Relaxed structures: P-4m2 AlInP2(100) [zincblende (110)] on P63/mmc MoSe2(0001)

5 cells of AlInP2(100) on 12 of MoSe2(0001), with [021] along [11-20]; the film is strained by +1.2% and −1.1% in the plane and +0.2% along its normal. The learned potential PET-MAD placed the film on the substrate, for up to three pairs of terminations. DFT then relaxed up to 6 Å on each side of the interface, with the rest of the substrate held and the rest of the film rigid, and the same atoms of each slab alone.

The interface (25 Al, 25 In, 48 Mo, 50 P and 96 Se atoms), relaxed in r2SCAN+rVV10:
244
Lattice="-9.9299 0 0 3.31 -11.466 0 0 0 57.6" pbc="T T F"
Se -4.96 -10.511 6.555
Se -1.65 -10.511 6.555
Se 1.66 -10.511 6.555
Se -6.615 -7.644 6.555
Se -3.305 -7.644 6.555
Se 0.005 -7.644 6.555
Se -8.27 -4.778 6.555
Se -4.96 -4.778 6.555
Se -1.65 -4.778 6.555
Se -6.615 -1.911 6.555
Se -3.305 -1.911 6.555
Se 0.005 -1.911 6.555
Mo -6.617 -9.556 8.21
Mo -3.307 -9.556 8.21
Mo 0.003 -9.556 8.21
Mo -4.962 -6.689 8.21
Mo -1.652 -6.689 8.21
Mo 1.658 -6.689 8.21
Mo -6.617 -3.823 8.21
Mo -3.307 -3.823 8.21
Mo 0.003 -3.823 8.21
Mo -8.272 -0.956 8.21
Mo -4.962 -0.956 8.21
Mo -1.652 -0.956 8.21
Se -4.962 -10.512 9.859
Se -1.653 -10.512 9.859
Se 1.657 -10.512 9.859
Se -6.618 -7.646 9.859
Se -3.308 -7.646 9.859
Se 0.002 -7.646 9.859
Se -8.273 -4.779 9.859
Se -4.962 -4.779 9.859
Se -1.653 -4.779 9.859
Se -6.617 -1.913 9.859
Se -3.307 -1.913 9.859
Se 0.002 -1.913 9.859
Se -6.62 -9.555 13.144
Se -3.31 -9.555 13.144
Se 0 -9.555 13.144
Se -4.965 -6.688 13.144
Se -1.655 -6.688 13.144
Se 1.655 -6.688 13.144
Se -6.62 -3.822 13.144
Se -3.31 -3.822 13.144
Se 0 -3.822 13.144
Se -8.275 -0.956 13.144
Se -4.965 -0.956 13.144
Se -1.655 -0.956 13.144
Mo -4.965 -10.51 14.803
Mo -1.655 -10.51 14.803
Mo 1.655 -10.51 14.803
Mo -6.62 -7.644 14.803
Mo -3.31 -7.644 14.803
Mo 0 -7.644 14.803
Mo -8.275 -4.777 14.803
Mo -4.965 -4.777 14.803
Mo -1.655 -4.777 14.803
Mo -6.62 -1.911 14.803
Mo -3.31 -1.911 14.803
Mo 0 -1.911 14.803
Se -6.62 -9.555 16.462
Se -3.31 -9.555 16.462
Se 0 -9.555 16.462
Se -4.965 -6.688 16.462
Se -1.655 -6.688 16.462
Se 1.655 -6.688 16.462
Se -6.62 -3.822 16.462
Se -3.31 -3.822 16.462
Se 0 -3.822 16.462
Se -8.275 -0.956 16.462
Se -4.965 -0.956 16.462
Se -1.655 -0.956 16.462
Se -4.965 -10.51 19.707
Se -1.655 -10.51 19.707
Se 1.655 -10.51 19.707
Se -6.62 -7.644 19.707
Se -3.31 -7.644 19.707
Se 0 -7.644 19.707
Se -8.275 -4.777 19.707
Se -4.965 -4.777 19.707
Se -1.655 -4.777 19.707
Se -6.62 -1.911 19.707
Se -3.31 -1.911 19.707
Se 0 -1.911 19.707
Mo -6.62 -9.555 21.366
Mo -3.31 -9.555 21.366
Mo 0 -9.555 21.366
Mo -4.965 -6.688 21.366
Mo -1.655 -6.688 21.366
Mo 1.655 -6.688 21.366
Mo -6.62 -3.822 21.366
Mo -3.31 -3.822 21.366
Mo 0 -3.822 21.366
Mo -8.275 -0.956 21.366
Mo -4.965 -0.956 21.366
Mo -1.655 -0.956 21.366
Se -4.965 -10.51 23.025
Se -1.655 -10.51 23.025
Se 1.655 -10.51 23.025
Se -6.62 -7.644 23.025
Se -3.31 -7.644 23.025
Se 0 -7.644 23.025
Se -8.275 -4.777 23.025
Se -4.965 -4.777 23.025
Se -1.655 -4.777 23.025
Se -6.62 -1.911 23.025
Se -3.31 -1.911 23.025
Se 0 -1.911 23.025
Se -0.005 -9.555 26.23
Se -6.6 -9.547 26.235
Se -1.665 -6.683 26.245
Se 1.665 -6.686 26.224
Se 0 -3.822 26.22
Se -8.263 -0.951 26.242
Se -1.657 -0.951 26.227
Se -3.301 -9.545 26.267
Se -4.955 -6.678 26.258
Se -6.595 -3.808 26.254
Se -3.311 -3.816 26.253
Se -4.968 -0.941 26.256
Mo -4.963 -10.508 27.906
Mo -1.644 -10.505 27.92
Mo 1.667 -10.499 27.874
Mo -6.617 -7.642 27.898
Mo -3.308 -7.632 27.921
Mo 0.003 -7.638 27.878
Mo -8.27 -4.767 27.873
Mo -4.957 -4.775 27.924
Mo -1.644 -4.771 27.899
Mo -6.615 -1.902 27.916
Mo -3.307 -1.895 27.898
Mo -0.002 -1.916 27.878
Se 0.034 -9.542 29.532
Se 1.647 -6.671 29.517
Se 0.018 -3.821 29.54
Se -8.297 -0.966 29.537
Se -1.643 -0.934 29.539
Se -6.622 -9.553 29.564
Se -3.312 -9.548 29.575
Se -4.974 -6.691 29.577
Se -1.635 -6.678 29.57
Se -6.628 -3.822 29.573
Se -3.289 -3.802 29.552
Se -4.953 -0.949 29.585
P -0.966 -9.552 32.712
P -7.558 -7.27 32.703
P -4.252 -4.959 32.693
P -0.966 -2.65 32.693
P -7.561 -0.368 32.716
In -3.391 -9.569 33.186
In -0.067 -7.293 33.172
In -6.684 -4.995 33.158
In -3.392 -2.693 33.195
In -0.066 -0.399 33.189
Al -0.306 -10.432 34.791
P 2.094 -10.338 34.801
Al -6.923 -8.137 34.799
P -4.528 -8.043 34.804
Al -3.615 -5.845 34.78
P -1.213 -5.759 34.785
Al -0.303 -3.557 34.767
P -7.831 -3.466 34.781
Al -6.924 -1.261 34.796
P -4.529 -1.167 34.81
P -1.044 -9.406 36.828
In -3.587 -9.292 36.83
P -7.668 -7.112 36.83
In -0.281 -6.992 36.825
P -4.355 -4.824 36.822
In -6.9 -4.7 36.823
P -1.039 -2.538 36.816
In -3.582 -2.414 36.834
P -7.668 -0.237 36.83
In -0.282 -0.122 36.831
Al -0.29 -10.448 38.826
P 2.102 -10.344 38.829
Al -6.91 -8.155 38.826
P -4.518 -8.051 38.829
Al -3.6 -5.861 38.826
P -1.207 -5.757 38.829
Al -0.29 -3.568 38.826
P -7.827 -3.464 38.829
Al -6.91 -1.275 38.826
P -4.518 -1.171 38.829
P -1.053 -9.413 40.83
In -3.593 -9.298 40.832
P -7.673 -7.12 40.83
In -0.283 -7.005 40.832
P -4.363 -4.827 40.83
In -6.903 -4.712 40.832
P -1.053 -2.534 40.83
In -3.593 -2.418 40.832
P -7.673 -0.241 40.83
In -0.283 -0.125 40.832
Al -0.29 -10.448 42.832
P 2.102 -10.344 42.835
Al -6.91 -8.155 42.832
P -4.518 -8.051 42.835
Al -3.6 -5.861 42.832
P -1.207 -5.757 42.835
Al -0.29 -3.568 42.832
P -7.827 -3.464 42.835
Al -6.91 -1.275 42.832
P -4.518 -1.171 42.835
P -1.053 -9.413 44.836
In -3.593 -9.298 44.838
P -7.673 -7.12 44.836
In -0.283 -7.005 44.838
P -4.363 -4.827 44.836
In -6.903 -4.712 44.838
P -1.053 -2.534 44.836
In -3.593 -2.418 44.838
P -7.673 -0.241 44.836
In -0.283 -0.125 44.838
Al -0.284 -10.47 46.809
Al -6.904 -8.177 46.809
Al -3.594 -5.884 46.809
Al -0.284 -3.591 46.809
Al -6.904 -1.298 46.809
P 2.114 -10.376 46.87
P -4.506 -8.083 46.87
P -1.196 -5.79 46.87
P -7.816 -3.497 46.87
P -4.506 -1.204 46.87
P -1.068 -9.396 48.79
P -7.688 -7.103 48.79
P -4.378 -4.809 48.79
P -1.068 -2.516 48.79
P -7.688 -0.223 48.79
In -3.604 -9.292 48.955
In -0.294 -6.998 48.955
In -6.914 -4.705 48.955
In -3.604 -2.412 48.955
In -0.294 -0.119 48.955
Al -0.074 -10.757 50.413
Al -6.694 -8.464 50.413
Al -3.384 -6.171 50.413
Al -0.074 -3.878 50.413
Al -6.694 -1.584 50.413
P 2.164 -10.442 51.082
P -4.456 -8.149 51.082
P -1.146 -5.856 51.082
P -7.766 -3.563 51.082
P -4.456 -1.269 51.082

The strained slab of P-4m2 AlInP2(100) [zincblende (110)] alone (25 Al, 25 In and 50 P atoms), relaxed in r2SCAN+rVV10:
100
Lattice="-9.9299 0 0 3.31 -11.466 0 0 0 32" pbc="T T F"
P -0.943 -9.55 6.792
P -7.563 -7.257 6.792
P -4.253 -4.963 6.792
P -0.943 -2.67 6.792
P -7.563 -0.377 6.792
In -3.356 -9.606 7.356
In -0.046 -7.313 7.356
In -6.666 -5.02 7.356
In -3.356 -2.727 7.356
In -0.046 -0.434 7.356
Al -0.299 -10.44 8.882
P 2.1 -10.346 8.931
Al -6.919 -8.146 8.883
P -4.52 -8.053 8.931
Al -3.609 -5.853 8.883
P -1.21 -5.76 8.931
Al -0.299 -3.56 8.883
P -7.83 -3.467 8.931
Al -6.919 -1.267 8.883
P -4.52 -1.174 8.931
P -1.041 -9.416 10.934
P -7.661 -7.122 10.934
P -4.351 -4.829 10.934
P -1.041 -2.536 10.934
P -7.661 -0.243 10.934
In -3.586 -9.294 10.963
In -0.276 -7.001 10.963
In -6.896 -4.708 10.963
In -3.586 -2.415 10.963
In -0.276 -0.121 10.963
Al -0.298 -10.443 12.945
P 2.095 -10.339 12.948
Al -6.918 -8.149 12.945
P -4.525 -8.045 12.948
Al -3.607 -5.856 12.945
P -1.215 -5.752 12.948
Al -0.298 -3.563 12.945
P -7.835 -3.459 12.948
Al -6.918 -1.27 12.945
P -4.525 -1.166 12.948
P -1.061 -9.408 14.949
P -7.681 -7.115 14.949
P -4.371 -4.822 14.949
P -1.061 -2.528 14.949
P -7.681 -0.235 14.949
In -3.601 -9.293 14.951
In -0.291 -7 14.951
In -6.911 -4.706 14.951
In -3.601 -2.413 14.951
In -0.291 -0.12 14.951
Al -0.298 -10.443 16.951
P 2.095 -10.339 16.954
Al -6.918 -8.149 16.951
P -4.525 -8.045 16.954
Al -3.607 -5.856 16.951
P -1.215 -5.752 16.954
Al -0.298 -3.563 16.951
P -7.835 -3.459 16.954
Al -6.918 -1.27 16.951
P -4.525 -1.166 16.954
P -1.061 -9.408 18.955
In -3.601 -9.293 18.957
P -7.681 -7.115 18.955
In -0.291 -7 18.957
P -4.371 -4.822 18.955
In -6.911 -4.706 18.957
P -1.061 -2.528 18.955
In -3.601 -2.413 18.957
P -7.681 -0.235 18.955
In -0.291 -0.12 18.957
Al -0.292 -10.465 20.928
Al -6.912 -8.172 20.928
Al -3.602 -5.879 20.928
Al -0.292 -3.586 20.928
Al -6.912 -1.292 20.928
P 2.106 -10.371 20.989
P -4.514 -8.078 20.989
P -1.204 -5.785 20.989
P -7.824 -3.491 20.989
P -4.514 -1.198 20.989
P -1.076 -9.39 22.909
P -7.696 -7.097 22.909
P -4.386 -4.804 22.909
P -1.076 -2.511 22.909
P -7.696 -0.218 22.909
In -3.611 -9.286 23.074
In -0.302 -6.993 23.074
In -6.922 -4.7 23.074
In -3.611 -2.407 23.074
In -0.301 -0.113 23.074
Al -0.082 -10.752 24.531
Al -6.702 -8.459 24.531
Al -3.392 -6.166 24.531
Al -0.082 -3.872 24.531
Al -6.702 -1.579 24.531
P 2.156 -10.437 25.201
P -4.464 -8.144 25.201
P -1.154 -5.851 25.201
P -7.774 -3.557 25.201
P -4.464 -1.264 25.201

The interface (25 Al, 25 In, 48 Mo, 50 P and 96 Se atoms), relaxed in r2SCAN+rVV10:
244
Lattice="-9.9299 0 0 3.31 -11.466 0 0 0 60.48" pbc="T T F"
Se -4.96 -10.511 7.914
Se -1.65 -10.511 7.914
Se 1.66 -10.511 7.914
Se -6.615 -7.644 7.914
Se -3.305 -7.644 7.914
Se 0.005 -7.644 7.914
Se -8.27 -4.778 7.914
Se -4.96 -4.778 7.914
Se -1.65 -4.778 7.914
Se -6.615 -1.911 7.914
Se -3.305 -1.911 7.914
Se 0.005 -1.911 7.914
Mo -6.617 -9.556 9.569
Mo -3.307 -9.556 9.569
Mo 0.003 -9.556 9.569
Mo -4.962 -6.689 9.569
Mo -1.652 -6.689 9.569
Mo 1.658 -6.689 9.569
Mo -6.617 -3.823 9.569
Mo -3.307 -3.823 9.569
Mo 0.003 -3.823 9.569
Mo -8.272 -0.956 9.569
Mo -4.962 -0.956 9.569
Mo -1.652 -0.956 9.569
Se -4.962 -10.512 11.218
Se -1.653 -10.512 11.218
Se 1.657 -10.512 11.218
Se -6.618 -7.646 11.218
Se -3.308 -7.646 11.218
Se 0.002 -7.646 11.218
Se -8.273 -4.779 11.218
Se -4.962 -4.779 11.218
Se -1.653 -4.779 11.218
Se -6.617 -1.913 11.218
Se -3.307 -1.913 11.218
Se 0.002 -1.913 11.218
Se -6.62 -9.555 14.503
Se -3.31 -9.555 14.503
Se 0 -9.555 14.503
Se -4.965 -6.688 14.503
Se -1.655 -6.688 14.503
Se 1.655 -6.688 14.503
Se -6.62 -3.822 14.503
Se -3.31 -3.822 14.503
Se 0 -3.822 14.503
Se -8.275 -0.956 14.503
Se -4.965 -0.956 14.503
Se -1.655 -0.956 14.503
Mo -4.965 -10.51 16.162
Mo -1.655 -10.51 16.162
Mo 1.655 -10.51 16.162
Mo -6.62 -7.644 16.162
Mo -3.31 -7.644 16.162
Mo 0 -7.644 16.162
Mo -8.275 -4.777 16.162
Mo -4.965 -4.777 16.162
Mo -1.655 -4.777 16.162
Mo -6.62 -1.911 16.162
Mo -3.31 -1.911 16.162
Mo 0 -1.911 16.162
Se -6.62 -9.555 17.821
Se -3.31 -9.555 17.821
Se 0 -9.555 17.821
Se -4.965 -6.688 17.821
Se -1.655 -6.688 17.821
Se 1.655 -6.688 17.821
Se -6.62 -3.822 17.821
Se -3.31 -3.822 17.821
Se 0 -3.822 17.821
Se -8.275 -0.956 17.821
Se -4.965 -0.956 17.821
Se -1.655 -0.956 17.821
Se -4.965 -10.51 21.065
Se -1.655 -10.51 21.065
Se 1.655 -10.51 21.065
Se -6.62 -7.644 21.065
Se -3.31 -7.644 21.065
Se 0 -7.644 21.065
Se -8.275 -4.777 21.065
Se -4.965 -4.777 21.065
Se -1.655 -4.777 21.065
Se -6.62 -1.911 21.065
Se -3.31 -1.911 21.065
Se 0 -1.911 21.065
Mo -6.62 -9.555 22.725
Mo -3.31 -9.555 22.725
Mo 0 -9.555 22.725
Mo -4.965 -6.688 22.725
Mo -1.655 -6.688 22.725
Mo 1.655 -6.688 22.725
Mo -6.62 -3.822 22.725
Mo -3.31 -3.822 22.725
Mo 0 -3.822 22.725
Mo -8.275 -0.956 22.725
Mo -4.965 -0.956 22.725
Mo -1.655 -0.956 22.725
Se -4.965 -10.51 24.384
Se -1.655 -10.51 24.384
Se 1.655 -10.51 24.384
Se -6.62 -7.644 24.384
Se -3.31 -7.644 24.384
Se 0 -7.644 24.384
Se -8.275 -4.777 24.384
Se -4.965 -4.777 24.384
Se -1.655 -4.777 24.384
Se -6.62 -1.911 24.384
Se -3.31 -1.911 24.384
Se 0 -1.911 24.384
Se -6.658 -9.552 27.649
Se -3.364 -9.559 27.636
Se -0.039 -9.562 27.623
Se -5.013 -6.693 27.641
Se -1.698 -6.694 27.622
Se 1.624 -6.688 27.645
Se -6.669 -3.821 27.646
Se -3.356 -3.826 27.621
Se -0.037 -3.826 27.638
Se -5.018 -0.963 27.624
Se -1.682 -0.954 27.633
Se -8.317 -0.957 27.654
Mo -5.01 -10.509 29.308
Mo -1.702 -10.519 29.278
Mo 1.614 -10.512 29.293
Mo -6.661 -7.648 29.313
Mo -3.347 -7.645 29.287
Mo -0.045 -7.646 29.278
Mo -8.318 -4.78 29.305
Mo -5.008 -4.776 29.289
Mo -1.702 -4.786 29.28
Mo -6.659 -1.914 29.308
Mo -3.349 -1.907 29.268
Mo -0.045 -1.92 29.304
Se -0.056 -9.558 30.914
Se -4.991 -6.684 30.945
Se -1.694 -6.693 30.946
Se -3.351 -3.808 30.923
Se -0.059 -3.84 30.946
Se -4.988 -0.959 30.939
Se -6.668 -9.56 30.972
Se -3.343 -9.551 30.954
Se 1.599 -6.697 30.96
Se -6.657 -3.827 30.97
Se -8.322 -0.958 30.961
Se -1.706 -0.96 30.955
P 0.278 -9.434 34.2
P -6.358 -7.137 34.164
P -3.038 -4.845 34.166
P 0.265 -2.524 34.173
P -6.368 -0.237 34.166
Al -1.977 -9.726 34.824
Al 1.333 -7.435 34.826
Al -5.29 -5.146 34.81
Al -1.977 -2.848 34.821
Al -8.609 -0.536 34.826
In 1.116 -10.554 36.336
In -5.505 -8.253 36.306
In -2.199 -5.966 36.312
In -8.814 -3.668 36.301
In -5.509 -1.38 36.295
P -6.273 -3.789 36.449
P -6.276 -10.656 36.47
P -2.965 -8.372 36.459
P 0.342 -6.073 36.454
P -2.968 -1.495 36.456
P 0.211 -9.346 38.407
P -6.404 -7.056 38.395
Al 1.124 -7.141 38.448
Al -5.497 -4.85 38.448
P -3.096 -4.765 38.398
Al -2.187 -2.56 38.45
P 0.216 -2.473 38.393
P -6.402 -0.183 38.392
Al -2.189 -9.441 38.451
Al -8.803 -0.267 38.453
P -6.265 -10.681 40.432
In 1.125 -10.566 40.434
P -2.955 -8.388 40.432
In -5.495 -8.273 40.434
P 0.355 -6.095 40.432
In -2.185 -5.979 40.434
P -6.265 -3.801 40.432
In -8.805 -3.686 40.434
P -2.955 -1.508 40.432
In -5.495 -1.393 40.434
Al -2.192 -9.422 42.435
P 0.2 -9.318 42.437
Al 1.118 -7.129 42.435
P -6.42 -7.025 42.437
Al -5.502 -4.836 42.435
P -3.11 -4.732 42.437
Al -2.192 -2.543 42.435
P 0.2 -2.439 42.437
Al -8.812 -0.249 42.435
P -6.42 -0.145 42.437
P -6.265 -10.681 44.438
In 1.125 -10.566 44.44
P -2.955 -8.388 44.438
In -5.495 -8.273 44.44
P 0.355 -6.095 44.438
In -2.185 -5.979 44.44
P -6.265 -3.801 44.438
In -8.805 -3.686 44.44
P -2.955 -1.508 44.438
In -5.495 -1.393 44.44
Al -2.192 -9.422 46.441
P 0.2 -9.318 46.443
Al 1.118 -7.129 46.441
P -6.42 -7.025 46.443
Al -5.502 -4.836 46.441
P -3.11 -4.732 46.443
Al -2.192 -2.543 46.441
P 0.2 -2.439 46.443
Al -8.812 -0.249 46.441
P -6.42 -0.145 46.443
In 1.142 -10.574 48.411
In -5.478 -8.281 48.411
In -2.168 -5.988 48.411
In -8.788 -3.695 48.411
In -5.478 -1.401 48.411
P -6.243 -10.696 48.457
P -2.933 -8.403 48.457
P 0.377 -6.11 48.457
P -6.243 -3.817 48.457
P -2.933 -1.523 48.457
Al -2.182 -9.446 50.499
P 0.212 -9.343 50.454
Al 1.128 -7.153 50.499
P -6.408 -7.05 50.454
Al -5.492 -4.859 50.499
P -3.098 -4.756 50.454
Al -2.182 -2.566 50.499
P 0.212 -2.463 50.454
Al -8.802 -0.273 50.499
P -6.408 -0.17 50.454
In 1.384 -10.897 52.018
In -5.236 -8.604 52.018
In -1.926 -6.311 52.018
In -8.546 -4.017 52.018
In -5.236 -1.724 52.018
P -6.14 -10.834 52.59
P -2.83 -8.54 52.59
P 0.48 -6.247 52.59
P -6.14 -3.954 52.59
P -2.83 -1.661 52.59

The strained slab of P-4m2 AlInP2(100) [zincblende (110)] alone (25 Al, 25 In and 50 P atoms), relaxed in r2SCAN+rVV10:
100
Lattice="-9.9299 0 0 3.31 -11.466 0 0 0 32" pbc="T T F"
P 0.257 -9.424 6.798
P -6.363 -7.132 6.8
P -3.054 -4.838 6.8
P 0.257 -2.545 6.799
P -6.362 -0.251 6.799
Al -1.978 -9.739 7.47
Al 1.331 -7.446 7.471
Al -5.29 -5.154 7.471
Al -1.979 -2.86 7.471
Al -8.597 -0.568 7.471
In 1.113 -10.562 8.925
In -5.507 -8.27 8.926
In -2.198 -5.976 8.927
In -8.816 -3.682 8.926
In -5.506 -1.389 8.926
P -6.28 -10.67 9.093
P -2.969 -8.376 9.093
P 0.339 -6.082 9.093
P -6.28 -3.789 9.093
P -2.97 -1.496 9.093
P 0.212 -9.36 11.014
P -6.409 -7.065 11.014
P -3.099 -4.772 11.016
P 0.212 -2.479 11.014
P -6.408 -0.186 11.014
Al -2.185 -9.452 11.069
Al 1.124 -7.16 11.069
Al -5.495 -4.866 11.069
Al -2.184 -2.573 11.069
Al -8.805 -0.28 11.069
P -6.27 -10.692 13.044
In 1.12 -10.577 13.046
P -2.96 -8.399 13.044
In -5.5 -8.284 13.046
P 0.35 -6.106 13.044
In -2.19 -5.99 13.046
P -6.27 -3.812 13.044
In -8.81 -3.697 13.046
P -2.96 -1.519 13.044
In -5.5 -1.404 13.046
Al -2.197 -9.433 15.046
P 0.195 -9.329 15.049
Al 1.113 -7.14 15.046
P -6.425 -7.036 15.049
Al -5.507 -4.847 15.046
P -3.115 -4.743 15.049
Al -2.197 -2.554 15.046
P 0.195 -2.45 15.049
Al -8.817 -0.261 15.046
P -6.425 -0.157 15.049
P -6.27 -10.692 17.05
P -2.96 -8.399 17.05
P 0.35 -6.106 17.05
P -6.27 -3.812 17.05
P -2.96 -1.519 17.05
In 1.12 -10.577 17.052
In -5.5 -8.284 17.052
In -2.19 -5.99 17.052
In -8.81 -3.697 17.052
In -5.5 -1.404 17.052
Al -2.197 -9.433 19.052
P 0.195 -9.329 19.055
Al 1.113 -7.14 19.052
P -6.425 -7.036 19.055
Al -5.507 -4.847 19.052
P -3.115 -4.743 19.055
Al -2.197 -2.554 19.052
P 0.195 -2.45 19.055
Al -8.817 -0.261 19.052
P -6.425 -0.157 19.055
In 1.137 -10.585 21.023
In -5.483 -8.292 21.023
In -2.173 -5.999 21.023
In -8.793 -3.705 21.023
In -5.483 -1.412 21.023
P -6.248 -10.707 21.069
P -2.938 -8.414 21.069
P 0.372 -6.121 21.069
P -6.248 -3.827 21.069
P -2.938 -1.534 21.069
Al -2.187 -9.457 23.11
P 0.207 -9.354 23.066
Al 1.123 -7.164 23.11
P -6.413 -7.061 23.066
Al -5.497 -4.87 23.11
P -3.103 -4.768 23.066
Al -2.187 -2.577 23.11
P 0.207 -2.474 23.066
Al -8.807 -0.284 23.11
P -6.413 -0.181 23.066
In 1.379 -10.908 24.63
In -5.241 -8.615 24.63
In -1.931 -6.322 24.63
In -8.551 -4.028 24.63
In -5.241 -1.735 24.63
P -6.145 -10.845 25.202
P -2.835 -8.552 25.202
P 0.475 -6.258 25.202
P -6.145 -3.965 25.202
P -2.835 -1.672 25.202
